Relaxed structures from a DFT study of a vacancy of Al in Al2O3 (R-3c)

They can include metastable forms and reference structures, such as a clean host or a free molecule. Learned potentials proposed many of the starting structures, and made any amorphous part.

A periodic cell (Al75O114, charge -2, net moment 1 μB), relaxed in DD-r2SCAN (32.2% exact exchange):
189
Lattice="4.7188 10.8976 -4.2966 7.0782 -9.5354 -4.2966 -11.797 -1.3622 -4.2966" pbc="T T T"
O -0.728 -1.488 -11.821
O 1.635 0.1 -11.848
O -0.915 1.368 -11.708
Al 0.016 -0.042 -10.988
Al -0.002 2.724 -10.741
Al 0.006 -2.731 -10.506
Al -2.386 1.325 -10.501
Al 2.405 1.359 -10.501
O 0.722 1.256 -9.79
O -1.635 2.845 -9.79
O 0.917 4.082 -9.78
O -1.614 -5.339 -9.684
O -3.816 -4.101 -9.654
O 0.919 -4.089 -9.676
O -1.639 -2.84 -9.67
O 3.077 -2.826 -9.667
O -3.994 -1.26 -9.656
O 0.723 -1.258 -9.688
O 5.446 -1.246 -9.659
O 3.281 -0.006 -9.665
O -4.006 1.249 -9.666
O 5.445 1.258 -9.658
O 3.095 2.833 -9.653
O -3.813 4.092 -9.688
O -1.456 -0.012 -9.648
O -1.646 5.358 -9.642
Al 0.013 -5.448 -8.833
Al -2.342 -1.357 -8.81
Al 2.335 -1.352 -8.832
Al 7.082 -1.364 -8.821
Al -4.697 2.741 -8.835
Al 4.708 2.739 -8.813
Al -2.372 6.798 -8.804
Al -4.756 -5.464 -8.732
Al -2.363 -4.083 -8.367
Al 2.372 -4.083 -8.365
Al -4.717 -0.004 -8.355
Al 4.719 0.001 -8.351
Al 9.432 0.027 -8.357
Al -0.02 0.152 -8.369
Al -2.219 4.028 -8.364
Al 2.238 3.991 -8.362
Al -4.714 8.186 -8.374
O -3.267 -5.436 -7.553
O 8.703 3.985 -7.551
O -0.914 -9.536 -7.507
O -0.711 -6.694 -7.528
O 1.447 -5.443 -7.528
O -5.455 -4.18 -7.498
O -0.721 -4.192 -7.531
O 3.997 -4.189 -7.512
O -3.088 -2.62 -7.513
O 1.636 -2.615 -7.525
O 6.365 -2.614 -7.503
O -5.641 -1.359 -7.511
O -0.917 -1.356 -7.525
O 3.806 -1.364 -7.518
O 8.528 -1.358 -7.513
O -3.104 -0.123 -7.505
O 1.636 -0.101 -7.544
O 6.357 -0.115 -7.512
O -5.437 1.471 -7.522
O 4.014 1.46 -7.504
O 8.709 1.47 -7.503
O -3.265 2.719 -7.545
O 6.167 2.725 -7.518
O -5.44 3.977 -7.527
O 3.985 3.971 -7.523
O -7.802 5.551 -7.525
O -3.074 5.557 -7.52
O 1.627 5.555 -7.541
O -5.631 6.808 -7.531
O -0.911 6.835 -7.496
O -3.086 8.067 -7.514
O -3.094 -8.266 -7.433
O -5.432 -6.683 -7.415
O -0.776 1.402 -7.416
O 1.531 2.714 -7.408
O -0.756 4.057 -7.413
Al -7.13 -6.805 -6.693
Al -2.328 -6.77 -6.685
Al 2.366 -6.811 -6.69
Al -4.724 -2.705 -6.67
Al -0.008 -2.706 -6.7
Al 4.721 -2.723 -6.68
Al 9.438 -2.718 -6.677
Al -7.055 1.344 -6.682
Al -2.359 1.356 -6.667
Al 2.36 1.362 -6.662
Al 7.076 1.359 -6.684
Al -4.7 5.449 -6.701
Al -0.004 5.449 -6.662
Al 4.709 5.43 -6.705
Al -2.353 9.537 -6.68
Al -0.004 2.721 -6.412
Al -9.335 2.72 -6.28
Al 2.37 -9.516 -6.188
Al -4.742 -5.411 -6.158
Al 0.007 -5.441 -6.208
Al 4.715 -5.448 -6.225
Al -7.102 -1.366 -6.189
Al -2.358 -1.362 -6.203
Al 2.353 -1.356 -6.217
Al 7.082 -1.37 -6.194
Al -4.708 2.728 -6.217
Al 4.718 2.723 -6.207
Al -2.359 6.808 -6.199
Al 2.357 6.807 -6.212
Al 7.066 6.812 -6.209
O 5.573 -6.794 -5.487
O 7.839 -5.432 -5.495
O 3.096 -8.053 -5.372
O 0.913 -6.81 -5.377
O -1.633 -5.553 -5.392
O 3.067 -5.543 -5.389
O -8.718 -3.977 -5.374
O -3.996 -3.964 -5.361
O 0.72 -3.971 -5.378
O -6.173 -2.723 -5.358
O -1.452 -2.735 -5.371
O 3.269 -2.72 -5.372
O -8.729 -1.466 -5.368
O -4.005 -1.473 -5.363
O 0.713 -1.474 -5.385
O 5.44 -1.47 -5.362
O -6.363 0.109 -5.366
O 3.091 0.098 -5.374
O -3.823 1.358 -5.377
O 0.927 1.359 -5.362
O 5.637 1.358 -5.365
O -6.353 2.61 -5.378
O -1.647 2.605 -5.366
O -3.992 4.206 -5.383
O 0.717 4.214 -5.362
O 5.45 4.199 -5.376
O 3.265 5.439 -5.37
O 0.733 6.71 -5.36
O 5.431 6.697 -5.379
O 3.078 8.282 -5.371
O 0.914 9.539 -5.363
O 5.444 -3.978 -5.342
O -1.671 0.078 -5.331
O -8.543 1.374 -5.348
O 3.125 2.598 -5.325
O -1.456 5.487 -5.319
Al -0.006 0.02 -4.558
Al -2.339 4.071 -4.552
Al 2.331 4.055 -4.575
Al 4.847 -8.073 -4.528
Al -2.354 -4.111 -4.53
Al 2.351 -4.088 -4.541
Al -9.575 0.044 -4.528
Al -4.72 0.005 -4.523
Al 4.712 0.006 -4.526
Al 4.714 8.172 -4.54
Al 2.37 -6.825 -4.082
Al -0.008 -2.719 -4.068
Al 4.708 -2.715 -4.06
Al -7.096 1.349 -4.056
Al -2.354 1.372 -4.065
Al 2.334 1.365 -4.051
Al -0.004 5.429 -4.059
Al 4.723 5.445 -4.077
Al -4.721 -2.721 -4.045
O 1.45 -0.038 -3.261
O -3.114 2.848 -3.267
O 1.632 -5.343 -3.236
O -0.915 -4.091 -3.225
O 3.793 -4.074 -3.229
O -3.082 -2.832 -3.216
O 1.63 -2.839 -3.228
O -0.728 -1.267 -3.218
O 3.993 -1.254 -3.218
O -5.441 -1.246 -3.216
O -3.281 0.007 -3.212
O -0.732 1.224 -3.244
O 3.99 1.246 -3.209
O -5.452 1.254 -3.223
O 1.643 2.85 -3.218
O -0.898 4.09 -3.206
O 3.836 4.078 -3.228
O 1.637 5.336 -3.197
Al -2.357 -1.355 -2.381
Al 2.352 -1.36 -2.389
Al -0.047 2.655 -2.298
Al 0.007 -0.008 -1.931
O 0.756 1.434 -1.201
O 0.909 -1.38 -1.087
O -1.622 -0.101 -1.053

A periodic cell (Al75O114, charge -3), relaxed in DD-r2SCAN (32.2% exact exchange):
189
Lattice="4.7188 10.8976 -4.2966 7.0782 -9.5354 -4.2966 -11.797 -1.3622 -4.2966" pbc="T T T"
O -0.726 -1.485 -11.823
O 1.641 0.093 -11.839
O -0.918 1.364 -11.702
Al 0.02 -0.043 -10.987
Al -0.001 2.724 -10.742
Al 0.004 -2.732 -10.508
Al -2.387 1.323 -10.496
Al 2.406 1.358 -10.496
O 0.719 1.25 -9.781
O -1.637 2.838 -9.781
O 0.917 4.084 -9.781
O -1.615 -5.329 -9.686
O -3.804 -4.096 -9.664
O 0.919 -4.089 -9.676
O -1.635 -2.833 -9.673
O 3.076 -2.825 -9.67
O -3.995 -1.259 -9.655
O 0.722 -1.261 -9.686
O 5.445 -1.246 -9.66
O 3.282 -0.008 -9.66
O -4.008 1.247 -9.66
O 5.446 1.256 -9.655
O -3.813 4.09 -9.686
O -1.458 -0.013 -9.644
O 3.099 2.83 -9.644
O -1.642 5.355 -9.644
Al -4.699 -5.604 -8.821
Al 0.002 -5.448 -8.839
Al -2.343 -1.36 -8.809
Al 2.334 -1.353 -8.83
Al 7.083 -1.37 -8.82
Al -4.699 2.741 -8.83
Al 4.708 2.738 -8.809
Al -2.367 6.795 -8.809
Al -2.377 -4.089 -8.378
Al 2.368 -4.086 -8.367
Al 9.432 0.026 -8.357
Al -0.021 0.154 -8.366
Al -2.216 4.027 -8.366
Al 2.235 3.991 -8.366
Al -4.713 8.189 -8.378
Al -4.721 -0.001 -8.348
Al 4.72 -0.002 -8.348
O -0.907 -9.54 -7.5
O -0.712 -6.697 -7.526
O -3.262 -5.436 -7.542
O 1.442 -5.443 -7.527
O -5.442 -4.189 -7.5
O -0.725 -4.19 -7.532
O 3.984 -4.184 -7.514
O -3.085 -2.616 -7.514
O 1.633 -2.615 -7.526
O 6.365 -2.614 -7.506
O -5.639 -1.361 -7.511
O -0.916 -1.353 -7.523
O 3.806 -1.367 -7.517
O 8.529 -1.353 -7.517
O -3.104 -0.12 -7.501
O 1.637 -0.102 -7.543
O 6.356 -0.116 -7.511
O -5.447 1.473 -7.517
O 4.015 1.458 -7.501
O 8.707 1.468 -7.5
O -3.267 2.719 -7.543
O 6.167 2.724 -7.514
O -5.441 3.979 -7.526
O 3.988 3.97 -7.523
O 8.697 3.98 -7.542
O -7.795 5.558 -7.527
O -3.073 5.556 -7.523
O 1.628 5.555 -7.543
O -5.626 6.809 -7.532
O -0.912 6.834 -7.501
O -3.084 8.065 -7.514
O -3.083 -8.287 -7.405
O -5.439 -6.699 -7.405
O -0.777 1.403 -7.412
O 1.532 2.712 -7.412
O -0.756 4.057 -7.412
Al -7.126 -6.807 -6.69
Al -2.333 -6.772 -6.69
Al 2.362 -6.811 -6.688
Al -4.724 -2.717 -6.679
Al -0.01 -2.707 -6.701
Al 4.723 -2.73 -6.677
Al 9.435 -2.728 -6.688
Al -7.086 1.361 -6.677
Al -2.359 1.359 -6.657
Al 2.361 1.364 -6.657
Al 7.073 1.354 -6.679
Al -4.699 5.448 -6.701
Al -0.003 5.449 -6.657
Al 4.708 5.431 -6.701
Al -2.351 9.535 -6.679
Al -0.001 2.724 -6.406
Al 2.369 -9.518 -6.189
Al 4.716 -5.451 -6.234
Al -4.739 -5.406 -6.2
Al 0.004 -5.441 -6.211
Al -7.099 -1.362 -6.189
Al -2.358 -1.36 -6.202
Al 2.354 -1.357 -6.214
Al 7.088 -1.38 -6.189
Al -9.439 2.727 -6.234
Al -4.712 2.726 -6.214
Al 4.715 2.724 -6.202
Al -2.358 6.808 -6.202
Al 2.357 6.804 -6.214
Al 7.069 6.811 -6.211
O 5.546 -6.799 -5.479
O 7.854 -5.491 -5.479
O 3.089 -8.057 -5.367
O 0.91 -6.811 -5.376
O -1.63 -5.555 -5.39
O 3.063 -5.545 -5.389
O -8.714 -3.979 -5.376
O -3.994 -3.964 -5.364
O 0.721 -3.971 -5.379
O -6.172 -2.723 -5.358
O -1.452 -2.734 -5.373
O 3.271 -2.72 -5.373
O -8.725 -1.469 -5.367
O -4.004 -1.472 -5.363
O 0.712 -1.473 -5.384
O 5.444 -1.472 -5.364
O -6.357 0.108 -5.364
O 3.093 0.097 -5.376
O -3.822 1.359 -5.376
O 0.928 1.357 -5.367
O 5.635 1.356 -5.363
O -6.351 2.613 -5.373
O -1.649 2.603 -5.367
O -3.992 4.206 -5.384
O 0.719 4.212 -5.367
O 5.452 4.196 -5.373
O 3.278 5.44 -5.384
O 0.728 6.717 -5.376
O 5.437 6.696 -5.379
O 3.079 8.279 -5.373
O 0.912 9.537 -5.364
O 5.44 -3.985 -5.347
O -1.669 0.079 -5.325
O -8.531 1.367 -5.347
O 3.125 2.602 -5.325
O -1.457 5.492 -5.325
Al 4.842 -8.078 -4.524
Al -2.355 -4.113 -4.533
Al 2.357 -4.085 -4.542
Al -4.716 0.008 -4.523
Al -0.004 0.031 -4.548
Al 4.709 -0.001 -4.523
Al -9.582 0.059 -4.524
Al -2.331 4.074 -4.548
Al 2.334 4.068 -4.548
Al 4.718 8.171 -4.542
Al 2.369 -6.825 -4.081
Al -4.719 -2.722 -4.052
Al -0.006 -2.717 -4.07
Al 4.743 -2.734 -4.06
Al -7.099 1.345 -4.06
Al 4.715 5.44 -4.07
Al -2.335 1.381 -4.046
Al 2.33 1.374 -4.046
Al 0.003 5.418 -4.046
O 1.456 -0.043 -3.268
O -3.126 2.846 -3.268
O 1.668 5.369 -3.268
O 1.631 -5.344 -3.236
O -0.913 -4.089 -3.229
O 3.795 -4.079 -3.23
O -3.08 -2.831 -3.221
O 1.632 -2.841 -3.23
O -0.729 -1.268 -3.218
O 4.001 -1.262 -3.221
O -5.438 -1.248 -3.214
O -3.279 0.009 -3.209
O -0.72 1.236 -3.226
O 3.991 1.242 -3.209
O -5.453 1.252 -3.221
O 1.648 2.845 -3.226
O -0.929 4.091 -3.226
O 3.821 4.09 -3.218
Al -2.358 -1.356 -2.38
Al 2.357 -1.36 -2.392
Al -0.001 2.724 -2.188
Al 0.002 -0.001 -1.937
O 0.755 1.391 -1.182
O 0.911 -1.386 -1.093
O -1.629 -0.107 -1.05

A periodic cell (Al75O114, charge -1, net moment 2 μB), relaxed in r2SCAN:
189
Lattice="4.7594 10.9914 -4.332 7.1392 -9.6175 -4.332 -11.8986 -1.3739 -4.332" pbc="T T T"
O -0.734 -1.489 -11.909
O 1.648 0.111 -11.919
O -0.921 1.374 -11.918
Al -0.001 -0.002 -11.068
Al -0.001 -2.75 -10.585
Al -2.379 1.375 -10.584
Al 2.38 1.373 -10.591
O 3.101 -2.864 -9.756
O 0.726 -1.267 -9.756
O 5.491 -1.265 -9.754
O -1.46 -0.003 -9.754
O 3.303 -0.003 -9.763
O 0.727 1.26 -9.763
O 5.492 1.261 -9.756
O -1.65 2.866 -9.756
O 3.109 2.86 -9.763
O 0.92 4.124 -9.756
O -1.651 -5.382 -9.74
O -3.84 -4.117 -9.739
O 0.917 -4.127 -9.747
O -1.652 -2.859 -9.742
O -4.029 -1.265 -9.746
O -4.028 1.263 -9.747
O -3.836 4.124 -9.749
O -1.652 5.389 -9.747
Al -4.765 -5.49 -8.899
Al 0.001 -5.498 -8.901
Al -2.379 -1.367 -8.9
Al 2.376 -1.365 -8.908
Al 7.132 -1.379 -8.9
Al -4.761 2.749 -8.908
Al 0.011 2.744 -8.908
Al 4.752 2.738 -8.908
Al -2.38 6.868 -8.901
Al -4.757 -8.236 -8.42
Al -2.38 -4.119 -8.416
Al 2.379 -4.123 -8.426
Al -4.776 -0.006 -8.426
Al 0.014 0.008 -8.412
Al 4.744 0.006 -8.412
Al 9.516 -0.004 -8.416
Al -2.379 4.12 -8.426
Al 2.381 4.104 -8.412
Al -4.768 8.24 -8.42
O -0.922 -9.622 -7.587
O -3.106 -8.355 -7.587
O -5.492 -6.755 -7.577
O -0.728 -6.761 -7.586
O -3.301 -5.491 -7.577
O 1.459 -5.499 -7.583
O -5.488 -4.23 -7.578
O -0.729 -4.234 -7.579
O 4.029 -4.24 -7.584
O 1.643 -2.65 -7.587
O -3.108 -2.636 -7.576
O 6.413 -2.643 -7.581
O -5.669 -1.374 -7.571
O -0.924 -1.372 -7.582
O 3.846 -1.409 -7.627
O 8.595 -1.375 -7.576
O -3.115 -0.113 -7.581
O 1.652 -0.124 -7.601
O 6.409 -0.116 -7.582
O -5.483 1.491 -7.578
O -0.763 1.494 -7.627
O 4.039 1.49 -7.601
O 8.789 1.483 -7.579
O 6.232 2.746 -7.587
O -3.305 2.751 -7.584
O 1.448 2.751 -7.601
O -5.494 4.011 -7.584
O -0.736 4.022 -7.587
O 4.056 4.034 -7.627
O 8.79 4.011 -7.583
O -7.872 5.604 -7.578
O -3.111 5.605 -7.583
O 1.654 5.606 -7.582
O -5.684 6.863 -7.576
O -0.921 6.868 -7.579
O -3.111 8.131 -7.586
Al -7.14 -6.867 -6.741
Al -2.379 -6.87 -6.736
Al 2.384 -6.872 -6.741
Al -4.753 -2.75 -6.732
Al -0.001 -2.746 -6.737
Al 4.758 -2.748 -6.744
Al 9.517 -2.743 -6.732
Al -7.141 1.395 -6.737
Al -2.378 1.373 -6.744
Al 7.136 1.37 -6.737
Al -4.763 5.491 -6.741
Al 0.004 5.493 -6.737
Al 4.759 5.492 -6.744
Al -2.379 9.615 -6.736
Al 2.38 1.373 -6.564
Al 2.381 -9.619 -6.253
Al -4.759 -5.496 -6.253
Al 0.002 -5.499 -6.252
Al 4.759 -5.494 -6.26
Al 2.373 -1.384 -6.281
Al -4.757 2.745 -6.26
Al 4.77 2.745 -6.281
Al -0.004 2.757 -6.281
Al -2.382 6.868 -6.252
Al 7.137 6.866 -6.26
Al -7.127 -1.377 -6.245
Al -2.37 -1.363 -6.246
Al 7.124 -1.373 -6.246
Al -9.524 2.758 -6.245
Al 2.385 6.853 -6.246
O 3.142 0.032 -5.531
O 0.838 1.382 -5.531
O 3.159 2.702 -5.531
O 3.115 -8.136 -5.415
O 0.929 -6.876 -5.424
O 5.678 -6.87 -5.413
O -1.651 -5.606 -5.422
O 3.111 -5.611 -5.417
O 7.862 -5.599 -5.385
O -8.789 -4.015 -5.413
O -4.029 -4.012 -5.41
O 0.729 -4.015 -5.415
O 5.49 -4.011 -5.416
O -6.214 -2.751 -5.408
O -1.46 -2.75 -5.414
O 3.299 -2.765 -5.428
O -8.793 -1.488 -5.424
O -4.024 -1.488 -5.407
O 0.726 -1.491 -5.418
O 5.479 -1.482 -5.411
O -6.399 0.11 -5.385
O -1.642 0.116 -5.411
O -8.595 1.37 -5.424
O -3.838 1.371 -5.416
O 5.686 1.372 -5.418
O -6.408 2.637 -5.413
O -1.663 2.645 -5.428
O -4.034 4.231 -5.417
O 0.727 4.236 -5.417
O 5.503 4.238 -5.428
O -1.461 5.496 -5.415
O 3.302 5.483 -5.411
O 0.729 6.759 -5.415
O 5.487 6.758 -5.416
O 3.104 8.349 -5.407
O 0.921 9.615 -5.41
Al 4.759 -8.244 -4.569
Al -2.373 -4.128 -4.568
Al 2.383 -4.123 -4.576
Al -9.519 -0.001 -4.587
Al -4.75 -0.001 -4.567
Al 4.643 0.039 -4.598
Al 0.093 0.079 -4.599
Al 2.403 3.999 -4.598
Al -2.381 4.118 -4.576
Al 4.755 8.234 -4.567
Al 2.379 -6.872 -4.094
Al -4.756 -2.751 -4.084
Al 0.005 -2.733 -4.094
Al 4.759 -2.731 -4.1
Al -7.132 1.366 -4.088
Al -2.364 1.364 -4.1
Al 0.012 5.482 -4.094
Al 4.744 5.485 -4.1
O 1.657 -5.385 -3.252
O 3.842 -4.119 -3.252
O -3.107 2.852 -3.252
O -0.919 -4.118 -3.249
O -3.107 -2.862 -3.244
O 1.654 -2.869 -3.246
O -5.484 -1.268 -3.244
O -0.733 -1.275 -3.239
O 4.029 -1.265 -3.247
O 1.368 -0.127 -3.217
O -3.298 -0.004 -3.246
O 4.183 1.246 -3.216
O -5.482 1.262 -3.244
O -0.73 1.263 -3.247
O 1.588 2.998 -3.216
O -0.93 4.122 -3.246
O 3.84 4.12 -3.247
O 1.644 5.393 -3.24
Al -2.384 -1.38 -2.4
Al 2.401 -1.385 -2.404
Al -0.018 2.733 -2.405
Al -0.008 -0.011 -1.913
O 0.916 -1.385 -1.053
O -1.654 -0.115 -1.076
O 0.73 1.487 -1.092

A periodic cell (Al75O114, charge -3), relaxed in r2SCAN:
189
Lattice="4.7594 10.9914 -4.332 7.1392 -9.6175 -4.332 -11.8986 -1.3739 -4.332" pbc="T T T"
O -0.731 -1.497 -11.92
O 1.655 0.094 -11.939
O -0.925 1.375 -11.798
Al 0.021 -0.044 -11.079
Al -0.001 2.748 -10.83
Al 0.004 -2.756 -10.592
Al -2.407 1.333 -10.581
Al 2.428 1.371 -10.581
O 0.725 1.261 -9.862
O -1.651 2.862 -9.862
O 0.924 4.12 -9.862
O -1.629 -5.375 -9.766
O 0.927 -4.124 -9.756
O -1.649 -2.857 -9.752
O 0.729 -1.272 -9.768
O -3.846 4.125 -9.768
O -3.836 -4.132 -9.744
O 3.103 -2.849 -9.748
O -4.029 -1.27 -9.733
O 5.492 -1.257 -9.739
O -1.47 -0.013 -9.721
O 3.31 -0.008 -9.74
O -4.042 1.258 -9.74
O 5.493 1.267 -9.733
O 3.125 2.855 -9.721
O -1.656 5.401 -9.721
Al -4.738 -5.654 -8.896
Al 0.001 -5.495 -8.914
Al -2.363 -1.372 -8.882
Al 2.353 -1.364 -8.905
Al 7.145 -1.381 -8.894
Al -4.738 2.765 -8.905
Al 4.748 2.762 -8.882
Al -2.387 6.853 -8.882
Al -2.398 -4.124 -8.446
Al 2.388 -4.12 -8.434
Al -4.762 -0.001 -8.415
Al 4.761 -0.001 -8.415
Al 9.514 0.027 -8.423
Al -0.023 0.158 -8.433
Al 2.253 4.023 -8.433
Al -2.232 4.062 -8.433
Al -4.753 8.26 -8.446
O -0.914 -9.622 -7.56
O -0.718 -6.754 -7.589
O -3.29 -5.483 -7.607
O 1.454 -5.49 -7.589
O -5.49 -4.225 -7.56
O -0.731 -4.226 -7.595
O 4.018 -4.22 -7.575
O -3.111 -2.639 -7.576
O 1.647 -2.637 -7.588
O 6.42 -2.636 -7.567
O -5.688 -1.372 -7.572
O -0.924 -1.364 -7.584
O 3.839 -1.379 -7.579
O 8.603 -1.364 -7.58
O -3.131 -0.121 -7.562
O 1.65 -0.102 -7.606
O 6.411 -0.118 -7.572
O -5.494 1.486 -7.579
O 4.049 1.471 -7.562
O 8.782 1.48 -7.56
O -3.294 2.743 -7.606
O 6.22 2.747 -7.576
O -5.487 4.013 -7.588
O 4.022 4.003 -7.584
O 8.773 4.014 -7.607
O -7.861 5.607 -7.589
O -3.1 5.604 -7.584
O 1.642 5.602 -7.606
O -5.675 6.867 -7.595
O -0.92 6.893 -7.562
O -3.11 8.135 -7.576
O -3.109 -8.359 -7.466
O -5.486 -6.757 -7.466
O -0.784 1.418 -7.472
O 1.543 2.734 -7.472
O -0.76 4.091 -7.472
Al -0.011 -2.73 -6.759
Al -4.739 5.495 -6.759
Al 4.748 5.477 -6.759
Al -7.188 -6.867 -6.747
Al 2.382 -6.87 -6.746
Al -2.353 -6.829 -6.747
Al 4.764 -2.753 -6.734
Al 9.517 -2.751 -6.746
Al -4.765 -2.74 -6.736
Al -7.147 1.372 -6.734
Al -2.379 1.371 -6.713
Al 2.381 1.376 -6.713
Al 7.134 1.366 -6.736
Al -0.003 5.496 -6.713
Al -2.371 9.617 -6.736
Al -0.001 2.748 -6.458
Al 0.004 -5.488 -6.26
Al 4.757 -5.498 -6.283
Al 2.374 -1.369 -6.263
Al -4.753 2.749 -6.263
Al -9.52 2.751 -6.283
Al 2.377 6.863 -6.263
Al 7.129 6.869 -6.26
Al 2.39 -9.6 -6.237
Al -4.782 -5.452 -6.249
Al -7.161 -1.374 -6.237
Al -2.379 -1.371 -6.25
Al 7.149 -1.392 -6.237
Al 4.756 2.748 -6.25
Al -2.379 6.867 -6.25
O 5.595 -6.856 -5.524
O 7.922 -5.54 -5.524
O 3.116 -8.126 -5.412
O 0.918 -6.869 -5.42
O -1.644 -5.602 -5.436
O 3.089 -5.593 -5.434
O -8.789 -4.014 -5.42
O -4.029 -3.999 -5.408
O 0.727 -4.005 -5.424
O 5.488 -4.02 -5.39
O -1.465 -2.758 -5.416
O -6.225 -2.746 -5.401
O 3.299 -2.744 -5.417
O -8.8 -1.482 -5.412
O -4.038 -1.485 -5.407
O 0.718 -1.486 -5.429
O 5.491 -1.486 -5.408
O -6.412 0.109 -5.408
O -1.683 0.079 -5.369
O 3.12 0.098 -5.421
O -8.606 1.378 -5.39
O -3.855 1.37 -5.421
O 0.936 1.369 -5.412
O 5.684 1.367 -5.407
O -6.406 2.636 -5.417
O -1.663 2.626 -5.411
O 3.152 2.625 -5.369
O -4.026 4.242 -5.429
O 0.725 4.249 -5.411
O 5.499 4.233 -5.417
O -1.47 5.539 -5.369
O 3.307 5.487 -5.429
O 0.734 6.775 -5.421
O 5.483 6.754 -5.424
O 3.105 8.351 -5.417
O 0.92 9.62 -5.408
Al 4.885 -8.145 -4.564
Al -2.376 -4.149 -4.573
Al 2.377 -4.121 -4.582
Al -4.757 0.008 -4.562
Al -0.004 0.031 -4.587
Al 4.75 -0.002 -4.562
Al -9.668 0.06 -4.564
Al -2.351 4.109 -4.587
Al 2.354 4.103 -4.587
Al 4.759 8.241 -4.582
Al 2.39 -6.884 -4.114
Al 4.785 -2.758 -4.091
Al -4.76 -2.746 -4.083
Al -0.006 -2.741 -4.102
Al -7.161 1.356 -4.091
Al -2.355 1.392 -4.077
Al 2.35 1.387 -4.077
Al 0.003 5.464 -4.077
Al 4.756 5.487 -4.102
O 1.645 -5.39 -3.263
O -0.921 -4.125 -3.256
O 3.828 -4.114 -3.257
O 1.646 -2.866 -3.257
O 1.469 -0.044 -3.296
O -0.726 1.247 -3.253
O -3.153 2.871 -3.296
O 1.662 2.87 -3.253
O -0.938 4.126 -3.253
O 1.682 5.416 -3.296
O -3.106 -2.856 -3.247
O -5.484 -1.259 -3.24
O -0.735 -1.279 -3.243
O 4.036 -1.273 -3.248
O -3.308 0.009 -3.235
O -5.501 1.263 -3.248
O 4.025 1.253 -3.235
O 3.854 4.125 -3.243
Al -2.378 -1.368 -2.402
Al 2.378 -1.371 -2.414
Al -0.001 2.748 -2.206
Al 0.002 -0.001 -1.951
O 0.759 1.404 -1.192
O 0.919 -1.398 -1.102
O -1.643 -0.107 -1.058
